Relaxed surfaces of Sc2TeO6 (P321)

Miller indices refer to the conventional cell with roughly a = 8.8 Å, c = 4.8 Å. A slab's termination, or an adsorbate's site, needn't be the most stable one. Unless it was free, the lattice is the bulk crystal's, which may come from another functional.

A (01-11) slab (54 O, 18 Sc and 9 Te atoms), relaxed in r2SCAN with the first 32 atoms held:
81
Lattice="8.7624 0 0 -4.3812 8.9843 0 0 0 27.1322" pbc="T T F"
O 5.74 1.868 11.512
Sc 2.572 3.862 11.505
O 2.974 5.928 11.452
O 5.74 5.857 11.497
O 2.974 1.797 11.557
O 0.127 5.93 11.793
Sc 1.625 7.526 12.029
Sc 7.476 1.981 12.697
O 0.048 8.793 12.818
O 3.088 8.778 12.794
Te 4.381 1.733 12.87
O 4.22 3.648 12.93
O -2.927 8.542 12.943
O -1.442 4.006 13.012
O 1.315 3.82 13.13
Te 0 5.15 13.536
Sc 5.513 5.15 13.536
O 1.315 6.479 13.941
O 5.835 1.757 14.129
O -1.442 6.293 14.059
O 4.22 6.651 14.142
Te 4.381 8.566 14.202
O 0.048 1.506 14.254
O 3.088 1.521 14.278
Sc -1.286 8.319 14.374
Sc 1.625 2.773 15.042
O 0.127 4.369 15.278
O 2.974 8.502 15.514
O 2.974 4.372 15.62
O 5.74 4.443 15.575
Sc 2.572 6.437 15.567
O -3.022 8.432 15.559
O 1.469 8.278 7.54
O 0.339 3.539 7.649
Sc 1.455 5.11 8.286
O 7.147 1.581 8.724
O 3.111 6.301 8.675
O 0.025 6.415 8.741
Sc 3.27 8.575 8.723
O 4.296 1.21 8.795
O 0.892 0.967 8.879
O 5.833 5.967 8.941
Te 0.213 8.367 8.919
Te -0.029 2.582 9.251
Sc 5.531 2.605 9.653
O -1.423 3.781 9.852
O 1.333 3.881 9.874
O 4.151 4.075 9.988
Te 4.397 5.996 10.121
O -1.272 8.097 10.061
O 1.626 8.332 10.143
Sc -1.359 5.81 10.277
O 4.414 7.92 10.252
Sc 1.531 0.295 10.968
O 0.056 1.847 11.077
O 0.074 8.518 15.899
Sc 5.978 1.131 16.175
O 4.433 2.382 16.859
Sc -1.303 4.483 16.924
O 1.375 2.106 16.974
O 7.445 2.276 17.017
Te 4.407 4.326 16.96
O 4.167 6.259 16.967
O 1.313 6.408 17.146
O -1.441 6.563 17.058
Sc -3.209 7.675 17.444
Te -0.035 7.705 17.672
O 5.67 0.091 18.032
O 5.83 4.463 18.14
O -0.032 0.086 18.238
O -1.495 8.84 18.164
Sc 2.945 1.919 18.267
O 3.097 4.061 18.339
Te -0.022 2.095 18.468
O 0.014 4.017 18.462
Sc 1.696 5.513 19.028
O 0.181 6.944 19.351
Sc 2.713 8.674 19.43
O 1.486 2.038 19.589
O 7.488 1.686 19.791
O 2.906 6.808 19.769

A (10-11) slab (54 O, 18 Sc and 9 Te atoms), relaxed in r2SCAN with the first 32 atoms held:
81
Lattice="8.7624 0 0 4.3812 8.9843 0 0 0 26.9773" pbc="T T F"
O 11.69 7.134 11.144
O 1.442 2.56 11.154
O 7.447 2.374 11.272
Sc 7.138 0.198 11.402
O 4.542 2.482 11.512
Sc 6.19 3.862 11.927
O 4.542 5.243 12.342
Sc 7.138 7.526 12.452
O 7.447 5.351 12.583
O 2.927 0.591 12.711
O 10.205 5.165 12.701
O 5.674 0.355 12.861
O 8.714 0.37 12.884
Sc 1.286 1.981 13.12
Te 4.381 1.719 13.27
O 3.022 3.004 13.728
O 5.789 2.933 13.773
O 8.635 3.241 13.92
Sc 3.249 5.15 13.959
Te 8.762 5.15 13.959
O 8.635 7.059 13.997
O 5.789 7.366 14.144
O 11.784 7.295 14.189
Te 4.381 8.581 14.647
Sc 10.049 8.319 14.797
O 4.333 0.945 15.033
O 1.293 0.96 15.057
O 7.308 0.724 15.206
O 10.205 5.135 15.216
O 7.447 4.949 15.334
Sc 7.138 2.773 15.465
O 4.542 5.057 15.575
O 9.275 8.945 7.502
Sc 5.968 1.558 8.246
O 7.134 7.191 8.412
O 4.602 2.741 8.475
O 7.492 3.052 8.48
O 1.429 2.547 8.627
Sc 7.482 5.216 8.828
O 9.507 6.415 8.786
O 4.444 6.843 8.871
Te 8.734 8.137 9.094
Sc 5.635 8.422 9.192
O 3.019 0.444 9.597
O 8.462 0.69 9.694
Sc 3.203 2.619 9.778
O 5.776 0.244 9.86
Te 8.799 2.578 9.853
O 3.048 4.758 10.125
O 5.922 4.923 10.142
O 8.665 4.454 10.214
Te 4.389 6.035 10.553
Sc 10.085 5.826 10.706
O 8.56 7.335 10.919
O 5.636 7.468 11.063
Sc 6.248 6.48 15.938
O 4.541 7.83 16.42
Sc 2.768 1.087 16.518
O 10.134 7.903 16.787
O 7.391 7.98 16.819
O 5.721 2.856 16.949
O 8.648 2.984 16.903
O 2.972 3.161 16.864
Sc 10.176 4.562 17.148
Te 4.451 4.299 17.355
O 8.749 5.881 17.688
O 5.934 5.463 17.789
O 3.113 5.619 17.828
Sc 11.817 7.737 17.871
Te 8.739 7.757 18.201
O 4.154 0.669 18.267
O 7.493 0.823 18.428
O 1.458 1.129 18.383
Te 8.78 2.223 18.608
Sc 5.63 1.921 18.798
O 4.552 3.561 19.093
O 9.572 3.866 19.121
Sc 7.532 5.131 19.071
O 10.281 7.772 19.271
O 7.269 3.033 19.559
O 7.606 7.073 19.563
